Relaxed structures from a DFT study of Ni at the coincidence interface of Rh(111) with β-Si3N4(0001)

They can include metastable forms and reference structures, such as a clean host or a free molecule. Learned potentials proposed many of the starting structures, and made any amorphous part.

A periodic cell (N96NiRh124Si72, net moment 1.6 μB), relaxed in r2SCAN with the first 67 atoms held:
293
Lattice="13.4368 0 0 -6.7184 11.6366 0 0 0 22.7301" pbc="T T T"
Rh 10.272 2.327 1.402
Rh 6.217 4.758 1.366
Rh -0.51 6.887 1.366
Rh 3.595 9.337 1.402
Rh -5.709 11.634 1.366
Rh -0.433 11.614 1.402
Rh -0.466 2.345 1.535
Rh 4.921 2.306 1.535
Rh 8.904 4.659 1.485
Rh 2.261 6.991 1.535
Rh -1.768 9.264 1.485
Rh 6.298 9.356 1.485
Rh 11.728 0.051 1.618
Rh 7.529 2.377 1.618
Rh 0.896 9.215 1.618
Rh 3.647 0.031 1.661
Rh 8.957 0.002 1.681
Rh 2.267 2.318 1.717
Rh -1.8 4.586 1.661
Rh 0.871 4.637 1.717
Rh 3.578 4.687 1.717
Rh -3.114 6.835 1.651
Rh 4.869 7.025 1.661
Rh 7.474 7.039 1.651
Rh -4.362 9.404 1.651
N 11.208 1.064 20.898
N 2.041 1.397 20.892
N 6.912 1.42 20.898
N 4.489 4.951 20.892
N 0.186 5.294 20.892
N 8.804 5.269 20.897
N -2.246 8.872 20.897
N 6.876 9.138 20.897
N 2.033 9.158 20.898
Si 5.164 1.6 20.961
Si -1.199 2.488 20.961
Si 9.484 3.67 20.998
Si -1.53 5.523 21.014
Si 5.545 6.323 21.014
Si 2.751 7.554 20.961
Si 5.152 9.348 20.998
Si -1.201 10.26 20.998
Si -4.018 11.432 21.014
N -2.229 3.908 21.07
N 4.496 7.736 21.07
N -2.269 11.634 21.07
N 2.239 3.881 22.198
N 8.957 0.002 22.286
Si 10.708 0.246 22.33
Si 7.87 1.396 22.33
Si 1.521 2.25 22.301
N -0.155 2.424 22.279
N 4.697 2.535 22.279
Si 4.01 4.075 22.301
Si 1.185 5.318 22.301
N 2.175 6.682 22.279
N -4.48 7.76 22.282
Si 1.574 10 22.33
N 9.006 2.753 22.417
Si 8.342 6.039 22.371
N 6.59 6.101 22.415
N -1.86 6.539 22.415
Si -2.683 8.087 22.371
Si 7.775 9.152 22.371
N 4.597 10.22 22.417
N -0.169 10.305 22.417
N -4.733 10.638 22.415
Rh 6.286 1.532 3.693
Rh 11.618 1.55 3.691
Rh -3.102 8.518 3.749
Rh 2.251 8.557 3.695
Rh 0.883 1.531 3.765
Rh 3.628 1.552 3.827
Rh 8.955 1.562 3.8
Rh -0.47 3.837 3.829
Rh 4.95 3.878 3.764
Rh 7.604 3.887 3.809
Rh 10.298 3.857 3.804
Rh -1.78 6.192 3.793
Rh 0.883 6.226 3.763
Rh 3.56 6.245 3.827
Rh 6.253 6.202 3.794
Rh 8.927 6.184 3.75
Rh -0.45 8.52 3.809
Rh 4.911 8.55 3.797
Rh 7.61 8.57 3.75
Rh -4.474 10.877 3.794
Rh -1.769 10.866 3.809
Rh 0.886 10.853 3.8
Rh 3.594 10.857 3.803
Rh 6.279 10.863 3.817
Rh 2.239 3.881 3.882
Rh -4.478 7.757 5.883
Rh 2.225 0.788 5.954
Rh 4.957 0.784 5.99
Rh 7.622 0.785 5.96
Rh 10.309 0.762 5.961
Rh 12.974 0.78 5.984
Rh 0.874 3.104 6.019
Rh 3.594 3.081 6.016
Rh 6.278 3.086 5.986
Rh 8.966 3.111 5.996
Rh 11.641 3.073 5.994
Rh -0.427 5.438 5.956
Rh 4.924 5.409 5.955
Rh 7.606 5.425 5.967
Rh 10.296 5.43 5.965
Rh 2.254 5.453 6.022
Rh -1.781 7.751 5.968
Rh 0.908 7.769 5.984
Rh 3.562 7.773 5.989
Rh 6.275 7.762 5.962
Rh -5.817 10.093 5.973
Rh -3.129 10.078 5.968
Rh -0.453 10.083 6.001
Rh 2.224 10.079 5.963
Rh 4.935 10.075 5.993
Rh 0.872 0.008 8.138
Rh 3.556 0.025 8.097
Rh 6.274 4.627 8.138
Rh -1.75 4.665 8.1
Rh 4.918 6.942 8.097
Rh -3.173 7.003 8.133
Rh -0.423 6.996 8.136
Rh 7.652 7.003 8.13
Rh -4.474 9.262 8.134
Rh 2.243 11.631 8.147
Rh 6.283 0.036 8.168
Rh 2.228 2.324 8.169
Rh 10.338 2.3 8.164
Rh 7.655 2.367 8.199
Rh 3.593 4.643 8.165
Rh 0.904 4.667 8.168
Rh 8.995 4.668 8.181
Rh -1.815 9.329 8.184
Rh 0.869 9.306 8.23
Rh 3.553 9.292 8.151
Rh 6.269 9.267 8.183
Rh 4.944 11.574 8.209
Rh -0.428 2.32 8.277
Rh 4.925 2.34 8.275
Rh 2.231 6.989 8.305
Rh 6.331 6.201 10.184
Rh -1.823 6.266 10.184
Rh -4.515 10.804 10.182
Rh 9.006 1.552 10.339
Rh 10.474 3.841 10.296
Rh 2.241 3.876 10.298
Rh 4.778 8.389 10.281
Rh 3.552 10.775 10.345
Rh 0.873 10.879 10.344
Rh -1.844 11.018 10.296
Rh 11.633 1.389 10.372
Rh 6.406 1.611 10.367
Rh -0.494 8.571 10.424
Ni 2.075 8.614 10.397
Rh 0.929 1.463 10.514
Rh 3.546 1.702 10.513
Rh -0.297 3.828 10.518
Rh 4.982 3.941 10.521
Rh 7.685 3.915 10.465
Rh 3.461 6.103 10.507
Rh 0.809 6.224 10.501
Rh 8.989 6.206 10.454
Rh 7.598 8.493 10.47
Rh -3.148 8.556 10.475
Rh 6.267 10.766 10.464
N 2.075 1.369 12.281
Si 9.307 3.689 12.328
N 4.485 4.998 12.277
N 0.134 5.275 12.274
N 8.622 5.272 12.28
Si -1.588 5.559 12.316
Si 5.577 6.359 12.311
Si 2.791 7.516 12.321
N -2.197 8.724 12.299
N 2.118 9.093 12.294
N 6.952 9.281 12.279
Si 5.236 9.491 12.316
Si -1.151 10.087 12.322
Si -4.027 11.371 12.315
N 11.231 1.217 12.393
N 6.762 1.371 12.393
Si 5.073 1.562 12.368
Si -1.192 2.583 12.369
N 11.073 3.95 12.383
N 4.566 7.835 12.373
N -2.247 11.501 12.381
N 8.951 0 13.603
N 2.232 3.888 13.585
Si 1.573 10.004 13.639
Si 10.691 0.246 13.675
Si 7.871 1.385 13.676
Si 1.555 2.284 13.678
Si 3.959 4.094 13.676
Si 1.185 5.279 13.669
Si 8.217 6.166 13.705
N 2.236 6.68 13.743
N 8.94 7.756 13.661
Si -2.758 7.926 13.717
Si 7.928 9.183 13.706
N -0.178 10.145 13.742
N -0.177 2.511 13.771
N 4.624 2.478 13.771
N 8.873 2.828 13.755
N -2.048 6.35 13.784
N 6.5 6.353 13.776
N 4.718 10.293 13.75
N -4.491 10.579 13.781
N 4.485 -0.001 15.15
N 2.005 1.421 15.149
N 4.477 4.914 15.149
N 0.218 5.315 15.146
N 4.466 7.771 15.149
N 2.019 9.18 15.141
N 11.193 1.045 15.167
N 6.929 1.419 15.167
Si 5.187 1.614 15.184
Si -1.205 2.456 15.185
Si 9.428 3.687 15.175
N 11.185 3.871 15.155
N 8.713 5.296 15.156
Si -1.535 5.479 15.193
Si 5.499 6.348 15.191
Si 2.718 7.574 15.168
N -2.241 8.788 15.162
N 6.934 9.194 15.16
Si 5.184 9.383 15.172
Si -1.195 10.205 15.168
Si -3.985 11.454 15.191
N 8.954 0.002 16.584
Si 10.7 0.194 16.597
Si 7.914 1.417 16.597
Si 1.526 2.27 16.594
N -0.225 2.444 16.621
N 4.709 2.469 16.621
N 8.936 2.852 16.624
N 2.234 3.882 16.578
Si 3.984 4.072 16.593
Si 1.195 5.302 16.589
Si 8.242 6.15 16.603
N -2.01 6.343 16.633
N 6.488 6.325 16.63
N 2.22 6.733 16.609
N 8.952 7.759 16.601
Si -2.736 7.949 16.607
Si 7.913 9.179 16.604
Si 1.53 10.029 16.581
N -0.224 10.195 16.616
N 4.711 10.227 16.623
N -4.495 10.611 16.631
N 11.209 1.028 18.045
N 1.999 1.41 18.039
N 6.94 1.44 18.045
N 4.494 4.91 18.039
N 0.217 5.324 18.038
N 8.718 5.291 18.047
N -2.227 8.79 18.049
N 1.998 9.174 18.034
N 6.934 9.198 18.048
N 4.476 -0.001 18.083
Si 5.186 1.61 18.061
Si -1.205 2.462 18.062
Si 9.447 3.689 18.072
N 11.194 3.883 18.086
Si -1.536 5.495 18.085
Si 5.52 6.341 18.084
Si 2.728 7.57 18.054
N 4.478 7.759 18.083
Si 5.182 9.368 18.072
Si -1.201 10.22 18.069
Si -3.993 11.443 18.084
N 8.956 0.001 19.506
Si 10.705 0.184 19.48
Si 7.924 1.424 19.48
Si 1.523 2.269 19.476
N -0.227 2.453 19.494
N 4.707 2.46 19.494
N 8.96 2.845 19.523
N 2.237 3.881 19.489
Si 3.991 4.067 19.476
Si 1.2 5.307 19.474
Si 8.256 6.146 19.491
N 6.506 6.319 19.531
N -2.009 6.359 19.533
N 2.233 6.731 19.49
N -4.481 7.76 19.513
Si -2.733 7.961 19.492
Si 7.908 9.172 19.491
Si 1.522 10.03 19.475
N -0.226 10.219 19.521
N 4.697 10.213 19.523
N -4.504 10.601 19.532

A periodic cell (N96NiRh124Si72, net moment 1.6 μB), relaxed in r2SCAN with the first 67 atoms held:
293
Lattice="13.4368 0 0 -6.7184 11.6366 0 0 0 22.7301" pbc="T T T"
Rh 10.272 2.327 1.402
Rh 6.217 4.758 1.366
Rh -0.51 6.887 1.366
Rh 3.595 9.337 1.402
Rh -5.709 11.634 1.366
Rh -0.433 11.614 1.402
Rh -0.466 2.345 1.535
Rh 4.921 2.306 1.535
Rh 8.904 4.659 1.485
Rh 2.261 6.991 1.535
Rh -1.768 9.264 1.485
Rh 6.298 9.356 1.485
Rh 11.728 0.051 1.618
Rh 7.529 2.377 1.618
Rh 0.896 9.215 1.618
Rh 3.647 0.031 1.661
Rh 8.957 0.002 1.681
Rh 2.267 2.318 1.717
Rh -1.8 4.586 1.661
Rh 0.871 4.637 1.717
Rh 3.578 4.687 1.717
Rh -3.114 6.835 1.651
Rh 4.869 7.025 1.661
Rh 7.474 7.039 1.651
Rh -4.362 9.404 1.651
N 11.208 1.064 20.898
N 2.041 1.397 20.892
N 6.912 1.42 20.898
N 4.489 4.951 20.892
N 0.186 5.294 20.892
N 8.804 5.269 20.897
N -2.246 8.872 20.897
N 6.876 9.138 20.897
N 2.033 9.158 20.898
Si 5.164 1.6 20.961
Si -1.199 2.488 20.961
Si 9.484 3.67 20.998
Si -1.53 5.523 21.014
Si 5.545 6.323 21.014
Si 2.751 7.554 20.961
Si 5.152 9.348 20.998
Si -1.201 10.26 20.998
Si -4.018 11.432 21.014
N -2.229 3.908 21.07
N 4.496 7.736 21.07
N -2.269 11.634 21.07
N 2.239 3.881 22.198
N 8.957 0.002 22.286
Si 10.708 0.246 22.33
Si 7.87 1.396 22.33
Si 1.521 2.25 22.301
N -0.155 2.424 22.279
N 4.697 2.535 22.279
Si 4.01 4.075 22.301
Si 1.185 5.318 22.301
N 2.175 6.682 22.279
N -4.48 7.76 22.282
Si 1.574 10 22.33
N 9.006 2.753 22.417
Si 8.342 6.039 22.371
N 6.59 6.101 22.415
N -1.86 6.539 22.415
Si -2.683 8.087 22.371
Si 7.775 9.152 22.371
N 4.597 10.22 22.417
N -0.169 10.305 22.417
N -4.733 10.638 22.415
Rh 6.282 1.531 3.693
Rh 11.613 1.548 3.693
Rh 8.923 6.184 3.75
Rh 2.245 8.557 3.693
Rh 0.88 1.529 3.767
Rh 3.625 1.551 3.828
Rh 8.946 1.558 3.804
Rh -0.473 3.838 3.829
Rh 4.944 3.878 3.765
Rh 7.599 3.887 3.805
Rh 10.294 3.856 3.804
Rh -1.785 6.196 3.799
Rh 0.879 6.226 3.764
Rh 3.555 6.246 3.826
Rh 6.249 6.202 3.793
Rh -3.105 8.519 3.751
Rh -0.454 8.521 3.813
Rh 4.905 8.549 3.797
Rh 7.605 8.571 3.75
Rh -4.477 10.876 3.796
Rh -1.777 10.867 3.811
Rh 0.878 10.852 3.8
Rh 3.587 10.856 3.805
Rh 6.278 10.863 3.811
Rh 2.235 3.876 3.876
Rh 8.951 7.757 5.883
Rh 2.22 0.785 5.96
Rh 4.943 0.782 5.999
Rh 7.608 0.784 5.966
Rh 10.302 0.761 5.96
Rh 12.966 0.777 5.98
Rh 0.869 3.102 6.018
Rh 3.587 3.081 6.015
Rh 6.27 3.086 5.98
Rh 8.96 3.111 5.99
Rh 11.635 3.072 5.993
Rh -0.434 5.436 5.955
Rh 2.246 5.447 6.012
Rh 4.917 5.409 5.954
Rh 7.599 5.425 5.964
Rh 10.289 5.43 5.965
Rh -1.791 7.753 5.978
Rh 0.895 7.77 5.991
Rh 3.554 7.775 5.989
Rh 6.267 7.763 5.962
Rh -5.827 10.093 5.972
Rh -3.139 10.081 5.976
Rh -0.47 10.086 6.006
Rh 2.212 10.081 5.96
Rh 4.921 10.072 5.997
Rh 0.865 0.006 8.133
Rh 3.56 0.024 8.13
Rh 6.266 4.626 8.133
Rh -1.759 4.662 8.099
Rh 4.908 6.942 8.097
Rh -3.186 6.998 8.135
Rh -0.437 6.995 8.148
Rh 7.642 7.001 8.127
Rh -4.491 9.259 8.134
Rh 2.22 11.626 8.148
Rh 6.248 0.032 8.187
Rh 2.222 2.319 8.169
Rh 10.325 2.294 8.161
Rh 7.643 2.364 8.184
Rh 3.583 4.644 8.162
Rh 0.895 4.662 8.164
Rh 8.987 4.664 8.178
Rh -1.838 9.333 8.199
Rh 0.812 9.322 8.221
Rh 3.526 9.285 8.163
Rh 6.254 9.266 8.181
Rh 4.93 11.577 8.197
Rh -0.436 2.316 8.273
Rh 4.915 2.341 8.271
Rh 2.217 6.966 8.277
Rh 6.327 6.198 10.178
Rh -1.835 6.252 10.18
Rh -4.522 10.796 10.177
Rh 8.986 1.544 10.32
Rh 10.465 3.829 10.297
Rh 2.24 3.865 10.301
Rh 4.794 8.4 10.298
Rh 3.542 10.805 10.338
Ni -1.901 11.052 10.292
Rh 11.623 1.397 10.363
Rh 6.385 1.635 10.353
Rh 2.084 8.6 10.373
Rh 6.253 10.776 10.445
Rh 0.777 10.883 10.391
Rh 0.927 1.457 10.516
Rh 3.542 1.683 10.508
Rh -0.302 3.817 10.508
Rh 4.977 3.938 10.52
Rh 7.683 3.91 10.451
Rh 3.463 6.092 10.523
Rh 0.804 6.197 10.499
Rh 8.978 6.199 10.454
Rh 7.587 8.495 10.472
Rh -3.184 8.557 10.458
Rh -0.576 8.579 10.492
N -2.123 8.743 12.247
N 2.094 1.357 12.276
Si 9.314 3.699 12.327
N 4.5 5.003 12.277
N 0.152 5.262 12.274
N 8.647 5.284 12.289
Si -1.569 5.547 12.308
Si 5.611 6.352 12.315
N 6.977 9.27 12.29
Si 5.267 9.486 12.326
Si -1.075 10.141 12.281
Si -4.001 11.359 12.299
N -2.221 11.505 12.291
N 11.251 1.206 12.391
N 6.787 1.341 12.377
Si 5.096 1.565 12.351
Si -1.179 2.575 12.366
N 11.085 3.943 12.382
Si 2.837 7.503 12.368
N 4.604 7.827 12.384
N 2.166 9.068 12.391
N 8.971 0.003 13.616
N 2.25 3.876 13.582
N -4.453 7.767 13.645
Si 10.71 0.244 13.678
Si 7.887 1.385 13.673
Si 1.57 2.274 13.672
Si 3.975 4.09 13.672
Si 1.202 5.265 13.672
Si 8.251 6.178 13.709
Si -2.708 7.94 13.683
Si 7.959 9.182 13.707
Si 1.59 10.013 13.677
N -0.159 10.166 13.746
N -0.162 2.508 13.769
N 4.648 2.474 13.758
N 8.88 2.833 13.75
N -2.017 6.357 13.769
N 6.53 6.354 13.782
N 2.263 6.655 13.768
N 4.741 10.293 13.753
N -4.456 10.577 13.774
N 4.501 0.003 15.139
N 2.018 1.417 15.148
N 11.199 3.874 15.148
N 4.497 4.91 15.145
N 0.231 5.309 15.146
N -2.216 8.79 15.146
N 11.207 1.047 15.168
N 6.943 1.421 15.163
Si 5.203 1.615 15.178
Si -1.191 2.458 15.183
Si 9.441 3.69 15.173
N 8.736 5.303 15.16
Si -1.52 5.483 15.185
Si 5.517 6.346 15.191
Si 2.732 7.571 15.184
N 4.482 7.769 15.153
N 2.029 9.176 15.168
N 6.956 9.194 15.156
Si 5.204 9.383 15.173
Si -1.18 10.211 15.164
Si -3.966 11.454 15.187
N 8.964 0.002 16.59
Si 10.711 0.194 16.597
Si 7.925 1.419 16.596
Si 1.537 2.269 16.592
N -0.214 2.446 16.62
N 4.72 2.468 16.615
N 8.946 2.855 16.622
N 2.246 3.88 16.575
Si 3.996 4.071 16.59
Si 1.205 5.299 16.592
Si 8.255 6.153 16.605
N -1.997 6.346 16.625
N 6.501 6.326 16.632
N 2.231 6.729 16.62
N -4.471 7.762 16.596
Si -2.722 7.952 16.594
Si 7.927 9.181 16.604
Si 1.538 10.031 16.597
N -0.216 10.201 16.619
N 4.724 10.228 16.622
N -4.48 10.612 16.628
N 11.216 1.028 18.045
N 2.004 1.41 18.039
N 6.946 1.442 18.042
N 4.503 4.909 18.038
N 0.223 5.322 18.037
N 8.727 5.293 18.048
N -2.22 8.79 18.042
N 2.004 9.174 18.045
N 6.943 9.199 18.046
N 4.481 0.001 18.081
Si 5.193 1.611 18.058
Si -1.198 2.463 18.061
Si 9.454 3.69 18.072
N -2.236 3.884 18.083
Si -1.529 5.497 18.081
Si 5.527 6.341 18.084
Si 2.735 7.57 18.061
N 4.485 7.759 18.085
Si 5.191 9.369 18.072
Si -1.196 10.222 18.068
Si -3.986 11.444 18.083
N 8.959 0.002 19.508
Si 10.708 0.185 19.48
Si 7.926 1.425 19.48
Si 1.525 2.269 19.475
N -0.224 2.453 19.494
N 4.71 2.46 19.491
N 8.963 2.846 19.522
N 2.241 3.881 19.488
Si 3.994 4.067 19.474
Si 1.202 5.306 19.476
Si 8.26 6.147 19.492
N 6.51 6.319 19.533
N -2.005 6.359 19.529
N 2.236 6.729 19.493
N -4.477 7.76 19.511
Si -2.729 7.962 19.488
Si 7.911 9.173 19.492
Si 1.524 10.033 19.48
N -0.224 10.22 19.522
N 4.701 10.213 19.522
N -4.5 10.601 19.531

A periodic cell (N96NiRh124Si72, net moment 1.5 μB), relaxed in r2SCAN with the first 67 atoms held:
293
Lattice="13.4368 0 0 -6.7184 11.6366 0 0 0 22.7301" pbc="T T T"
Rh 10.272 2.327 1.402
Rh 6.217 4.758 1.366
Rh -0.51 6.887 1.366
Rh 3.595 9.337 1.402
Rh -5.709 11.634 1.366
Rh -0.433 11.614 1.402
Rh -0.466 2.345 1.535
Rh 4.921 2.306 1.535
Rh 8.904 4.659 1.485
Rh 2.261 6.991 1.535
Rh -1.768 9.264 1.485
Rh 6.298 9.356 1.485
Rh 11.728 0.051 1.618
Rh 7.529 2.377 1.618
Rh 0.896 9.215 1.618
Rh 3.647 0.031 1.661
Rh 8.957 0.002 1.681
Rh 2.267 2.318 1.717
Rh -1.8 4.586 1.661
Rh 0.871 4.637 1.717
Rh 3.578 4.687 1.717
Rh -3.114 6.835 1.651
Rh 4.869 7.025 1.661
Rh 7.474 7.039 1.651
Rh -4.362 9.404 1.651
N 11.208 1.064 20.898
N 2.041 1.397 20.892
N 6.912 1.42 20.898
N 4.489 4.951 20.892
N 0.186 5.294 20.892
N 8.804 5.269 20.897
N -2.246 8.872 20.897
N 6.876 9.138 20.897
N 2.033 9.158 20.898
Si 5.164 1.6 20.961
Si -1.199 2.488 20.961
Si 9.484 3.67 20.998
Si -1.53 5.523 21.014
Si 5.545 6.323 21.014
Si 2.751 7.554 20.961
Si 5.152 9.348 20.998
Si -1.201 10.26 20.998
Si -4.018 11.432 21.014
N -2.229 3.908 21.07
N 4.496 7.736 21.07
N -2.269 11.634 21.07
N 2.239 3.881 22.198
N 8.957 0.002 22.286
Si 10.708 0.246 22.33
Si 7.87 1.396 22.33
Si 1.521 2.25 22.301
N -0.155 2.424 22.279
N 4.697 2.535 22.279
Si 4.01 4.075 22.301
Si 1.185 5.318 22.301
N 2.175 6.682 22.279
N -4.48 7.76 22.282
Si 1.574 10 22.33
N 9.006 2.753 22.417
Si 8.342 6.039 22.371
N 6.59 6.101 22.415
N -1.86 6.539 22.415
Si -2.683 8.087 22.371
Si 7.775 9.152 22.371
N 4.597 10.22 22.417
N -0.169 10.305 22.417
N -4.733 10.638 22.415
Rh 6.285 1.533 3.692
Rh 11.617 1.552 3.689
Rh -3.103 8.52 3.749
Rh 2.25 8.558 3.692
Rh 0.881 1.532 3.761
Rh 3.629 1.556 3.823
Rh 8.955 1.564 3.798
Rh -0.469 3.838 3.828
Rh 4.95 3.88 3.762
Rh 7.603 3.888 3.808
Rh 10.296 3.858 3.803
Rh -1.779 6.191 3.798
Rh 0.882 6.227 3.759
Rh 3.557 6.246 3.826
Rh 6.249 6.203 3.799
Rh 8.926 6.186 3.75
Rh -0.45 8.522 3.808
Rh 4.909 8.551 3.797
Rh 7.608 8.572 3.75
Rh -4.473 10.882 3.799
Rh -1.772 10.869 3.804
Rh 0.883 10.855 3.798
Rh 3.593 10.858 3.803
Rh 6.281 10.866 3.811
Rh 2.239 3.877 3.881
Rh 2.223 0.788 5.948
Rh -0.432 5.44 5.949
Rh 8.955 7.759 5.883
Rh 4.951 0.79 5.987
Rh 7.62 0.79 5.956
Rh 10.307 0.765 5.958
Rh 12.973 0.781 5.978
Rh 0.875 3.107 6.023
Rh 3.589 3.085 6.023
Rh 6.275 3.09 5.982
Rh 8.966 3.113 5.995
Rh 11.642 3.076 5.992
Rh 2.251 5.446 6.019
Rh 4.924 5.412 5.95
Rh 7.604 5.427 5.968
Rh 10.293 5.432 5.965
Rh -1.786 7.754 5.968
Rh 0.903 7.769 5.981
Rh 3.561 7.773 5.989
Rh 6.273 7.766 5.962
Rh -5.822 10.094 5.972
Rh -3.133 10.08 5.966
Rh -0.461 10.088 5.995
Rh 2.222 10.083 5.958
Rh 4.929 10.075 5.996
Rh 0.873 0.011 8.136
Rh 3.551 0.031 8.097
Rh 8.958 0 8.136
Rh 6.272 4.628 8.138
Rh -1.75 4.667 8.102
Rh 4.916 6.942 8.098
Rh -3.178 7.003 8.132
Rh -0.431 6.996 8.136
Rh 7.651 7.007 8.127
Rh -4.479 9.264 8.133
Rh 6.271 0.046 8.158
Rh 2.225 2.329 8.176
Rh 10.339 2.306 8.161
Rh 7.65 2.372 8.196
Rh 3.587 4.643 8.171
Rh 0.904 4.666 8.173
Rh 8.992 4.672 8.18
Rh -1.826 9.331 8.18
Rh 0.836 9.316 8.197
Rh 3.543 9.287 8.159
Rh 6.265 9.27 8.18
Rh 4.947 11.584 8.195
Rh -0.425 2.325 8.278
Rh 4.917 2.346 8.279
Rh 2.226 6.963 8.275
Rh 6.336 6.201 10.18
Rh -1.824 6.267 10.182
Rh -4.515 10.809 10.179
Rh 9.007 1.558 10.329
Rh 10.486 3.84 10.296
Ni 2.241 3.875 10.261
Rh 4.802 8.394 10.297
Rh 3.564 10.812 10.331
Rh 0.866 10.899 10.327
Rh -1.849 11.034 10.295
Rh 11.644 1.405 10.366
Rh 6.399 1.626 10.369
Rh 2.109 8.601 10.367
Rh 0.933 1.478 10.496
Rh 3.526 1.74 10.523
Rh -0.253 3.83 10.525
Rh 4.97 3.945 10.494
Rh 7.688 3.92 10.469
Rh 3.447 6.06 10.525
Rh 0.814 6.204 10.489
Rh 8.99 6.213 10.455
Rh 7.598 8.498 10.467
Rh -3.159 8.56 10.466
Rh -0.52 8.578 10.456
Rh 6.267 10.776 10.456
N 2.089 1.375 12.27
Si 9.314 3.686 12.325
N 4.477 4.997 12.267
N 0.148 5.256 12.267
N 8.632 5.27 12.279
Si -1.576 5.551 12.31
Si 5.595 6.343 12.308
N -2.17 8.719 12.285
N 6.967 9.275 12.284
Si 5.256 9.483 12.325
Si -1.135 10.098 12.325
Si -4.022 11.371 12.31
N 11.236 1.21 12.39
N 6.768 1.364 12.392
Si 5.077 1.559 12.367
Si -1.187 2.577 12.367
N 11.081 3.945 12.382
Si 2.827 7.496 12.367
N 4.595 7.822 12.381
N 2.151 9.058 12.39
N -2.241 11.5 12.382
N 8.957 -0.001 13.614
N 2.238 3.877 13.595
Si 10.698 0.242 13.675
Si 7.877 1.385 13.676
Si 1.562 2.279 13.675
Si 3.961 4.09 13.674
Si 1.192 5.263 13.674
Si 8.23 6.163 13.705
N 8.956 7.754 13.658
Si -2.74 7.923 13.708
Si 7.942 9.179 13.708
Si 1.579 10.007 13.675
N -0.171 2.504 13.77
N 4.633 2.477 13.769
N 8.878 2.827 13.753
N -2.031 6.346 13.778
N 6.511 6.339 13.777
N 2.253 6.652 13.768
N -0.171 10.151 13.752
N 4.729 10.29 13.752
N -4.484 10.58 13.779
N 2.009 1.416 15.148
N 4.484 4.91 15.147
N 0.222 5.308 15.148
N 4.49 -0.001 15.152
N 11.198 1.042 15.168
N 6.934 1.419 15.168
Si 5.192 1.614 15.184
Si -1.199 2.452 15.184
Si 9.434 3.684 15.175
N 11.191 3.868 15.153
N 8.724 5.295 15.157
Si -1.53 5.475 15.191
Si 5.506 6.342 15.19
Si 2.722 7.568 15.183
N 4.472 7.767 15.151
N -2.232 8.785 15.159
N 2.021 9.174 15.167
N 6.942 9.188 15.159
Si 5.192 9.38 15.174
Si -1.192 10.206 15.174
Si -3.979 11.452 15.191
N 8.957 0 16.59
Si 10.703 0.192 16.598
Si 7.917 1.416 16.598
Si 1.53 2.268 16.593
N -0.221 2.442 16.62
N 4.713 2.467 16.62
N 8.94 2.851 16.624
N 2.239 3.879 16.58
Si 3.987 4.07 16.593
Si 1.198 5.297 16.593
Si 8.247 6.148 16.603
N -2.006 6.341 16.631
N 6.493 6.323 16.63
N 2.224 6.727 16.62
N -4.48 7.757 16.601
Si -2.731 7.947 16.605
Si 7.918 9.177 16.605
Si 1.532 10.028 16.597
N -0.222 10.196 16.623
N 4.716 10.226 16.623
N -4.49 10.608 16.631
N 11.211 1.026 18.045
N 2.001 1.409 18.039
N 6.941 1.44 18.045
N 4.497 4.908 18.038
N 0.218 5.321 18.039
N 8.722 5.29 18.047
N -2.224 8.789 18.048
N 2 9.172 18.045
N 6.937 9.196 18.048
N 4.476 -0.001 18.085
Si 5.188 1.609 18.062
Si -1.202 2.461 18.061
Si 9.449 3.688 18.073
N -2.241 3.881 18.085
Si -1.534 5.493 18.085
Si 5.523 6.339 18.084
Si 2.73 7.568 18.061
N 4.48 7.758 18.085
Si 5.185 9.367 18.073
Si -1.201 10.22 18.072
Si -3.991 11.442 18.085
N 8.957 0.001 19.508
Si 10.706 0.184 19.48
Si 7.925 1.425 19.48
Si 1.524 2.268 19.475
N -0.226 2.452 19.494
N 4.708 2.459 19.494
N 8.961 2.845 19.523
N 2.239 3.88 19.49
Si 3.992 4.067 19.475
Si 1.2 5.305 19.476
Si 8.257 6.145 19.491
N 6.508 6.318 19.532
N -2.008 6.358 19.532
N 2.234 6.729 19.494
N -4.48 7.759 19.512
Si -2.733 7.96 19.492
Si 7.909 9.171 19.492
Si 1.523 10.032 19.48
N -0.226 10.22 19.523
N 4.698 10.212 19.523
N -4.503 10.6 19.532
